Relaxed crystal structures

BaTa10S4 (P4/mmm), relaxed in r2SCAN:
{"group": "P4/mmm", "cell": {"a": 4.683, "c": 13.318}, "sites": [["Ba", "1a", 0, 0, 0], ["S", "4i", 0, 0.5, 0.1714], ["Ta", "2g", 0, 0, 0.2569], ["Ta", "2h", 0.5, 0.5, 0.2525], ["Ta", "4i", 0, 0.5, 0.3782], ["Ta", "1b", 0, 0, 0.5], ["Ta", "1d", 0.5, 0.5, 0.5]]}

BaTa12S8 (C2), relaxed in r2SCAN:
{"group": "C2", "cell": {"a": 20.766, "b": 5.603, "c": 7.401, "beta": 89.5}, "sites": [["Ba", "2b", 0, 0.6117, 0.5], ["Ta", "4c", 0.2501, -0.0046, 0.0037], ["Ta", "4c", 0.2502, 0.2662, 0.3529], ["Ta", "4c", 0.1362, 0.2407, 0.102], ["Ta", "4c", 0.3637, 0.242, 0.0962], ["Ta", "4c", 0.1798, 0.7474, 0.2837], ["Ta", "4c", 0.3207, 0.7475, 0.2794], ["S", "4c", 0.0698, 0.8842, 0.1623], ["S", "4c", 0.4304, 0.8852, 0.1518], ["S", "4c", 0.1346, 0.3719, 0.4128], ["S", "4c", 0.3661, 0.3756, 0.4071]]}

TlTa12S8 (C2), relaxed in r2SCAN:
{"group": "C2", "cell": {"a": 21.135, "b": 5.59, "c": 7.398, "beta": 89.58}, "sites": [["Tl", "2b", 0, 0.6241, 0.5], ["Ta", "4c", 0.25, -0.0036, 0.004], ["Ta", "4c", 0.2501, 0.2655, 0.3496], ["Ta", "4c", 0.137, 0.2444, 0.1028], ["Ta", "4c", 0.3629, 0.2445, 0.0971], ["Ta", "4c", 0.1809, 0.7472, 0.2824], ["Ta", "4c", 0.3193, 0.7472, 0.2792], ["S", "4c", 0.0731, 0.8842, 0.1602], ["S", "4c", 0.4267, 0.884, 0.153], ["S", "4c", 0.137, 0.3724, 0.414], ["S", "4c", 0.3631, 0.374, 0.409]]}

TlTa6S4 (Pmc21), relaxed in r2SCAN:
{"group": "Pmc2_1", "cell": {"a": 11.255, "b": 7.411, "c": 5.59}, "sites": [["Tl", "2a", 0, 0.2098, 0.38], ["Ta", "2b", 0.5, 0.0036, 0.9959], ["Ta", "2b", 0.5, 0.3519, 0.2639], ["Ta", "4c", 0.2902, 0.1025, 0.2413], ["Ta", "4c", 0.37, 0.2812, 0.7458], ["S", "4c", 0.1672, 0.1563, 0.8809], ["S", "4c", 0.2881, 0.4134, 0.3733]]}

Tl3Ta24S16 (P2), relaxed in r2SCAN:
{"group": "P2", "cell": {"a": 20.75, "b": 5.619, "c": 7.459, "beta": 99.48}, "sites": [["Tl", "1d", 0.5, 0.245, 0.5], ["Tl", "2e", 0.4779, 0.6726, 0.7781], ["Ta", "2e", 0.0914, 0.2246, 0.1472], ["Ta", "2e", 0.0914, 0.7247, 0.9365], ["Ta", "2e", 0.1418, 0.7201, 0.3461], ["Ta", "2e", 0.1419, 0.2201, 0.7838], ["Ta", "2e", 0.2106, -0.0231, 0.1012], ["Ta", "2e", 0.2105, 0.4772, 0.0911], ["Ta", "2e", 0.2141, 0.2447, 0.4439], ["Ta", "2e", 0.2136, 0.7451, 0.7517], ["Ta", "2e", 0.2831, 0.7264, 0.4109], ["Ta", "2e", 0.2836, 0.2277, 0.8492], ["Ta", "2e", 0.3274, 0.227, 0.2505], ["Ta", "2e", 0.3276, 0.7254, 0.0494], ["S", "2e", 0.0348, 0.8496, 0.189], ["S", "2e", 0.0348, 0.3496, 0.8427], ["S", "2e", 0.1008, 0.3489, 0.4618], ["S", "2e", 0.1005, 0.8492, 0.6303], ["S", "2e", 0.3307, 0.3556, 0.5628], ["S", "2e", 0.3294, 0.8569, 0.7392], ["S", "2e", 0.3925, 0.8625, 0.337], ["S", "2e", 0.3943, 0.3638, 0.0273]]}

Tl3Ta24S16 (P-1), relaxed in r2SCAN:
{"group": "P-1", "cell": {"a": 20.796, "b": 5.625, "c": 7.454, "alpha": 89.78, "beta": 103.04, "gamma": 91.07}, "sites": [["Tl", "1f", 0.5, 0, 0.5], ["Tl", "2i", 0.4783, 0.33, 0.8197], ["Ta", "2i", 0.0965, 0.8955, 0.1661], ["Ta", "2i", 0.0964, 0.3952, 0.956], ["Ta", "2i", 0.1464, 0.3947, 0.3736], ["Ta", "2i", 0.1463, 0.8949, 0.8109], ["Ta", "2i", 0.2161, 0.6542, 0.1409], ["Ta", "2i", 0.216, 0.1536, 0.1314], ["Ta", "2i", 0.2181, 0.9208, 0.4842], ["Ta", "2i", 0.2186, 0.4206, 0.7916], ["Ta", "2i", 0.2888, 0.4077, 0.4617], ["Ta", "2i", 0.2893, 0.9083, 0.9011], ["Ta", "2i", 0.3346, 0.9079, 0.3115], ["Ta", "2i", 0.3338, 0.4108, 0.1092], ["S", "2i", 0.0378, 0.5166, 0.1955], ["S", "2i", 0.0379, 1.0169, 0.8523], ["S", "2i", 0.1034, 1.0205, 0.4804], ["S", "2i", 0.104, 0.5208, 0.6505], ["S", "2i", 0.3346, 0.0389, 0.6227], ["S", "2i", 0.3353, 0.5414, 0.7984], ["S", "2i", 0.4011, 0.5477, 0.4068], ["S", "2i", 0.4008, 0.0558, 0.0916]]}

TlTa6S4 (P21/c), relaxed in r2SCAN:
{"group": "P2_1/c", "cell": {"a": 7.393, "b": 5.592, "c": 22.721, "beta": 100.32}, "sites": [["Tl", "4e", 0.7011, 0.3229, 0.4907], ["Ta", "4e", 0.9963, 0.7509, 0.25], ["Ta", "4e", 0.6468, 1.0209, 0.2493], ["Ta", "4e", 0.956, 0.9979, 0.3556], ["Ta", "4e", 0.8422, 0.9957, 0.1447], ["Ta", "4e", 0.7531, 0.5028, 0.3151], ["Ta", "4e", 0.683, 0.5006, 0.1839], ["S", "4e", 0.9348, 0.6404, 0.4179], ["S", "4e", 0.7533, 0.6404, 0.0817], ["S", "4e", 0.6458, 0.1286, 0.3564], ["S", "4e", 0.5293, 0.1288, 0.1415]]}
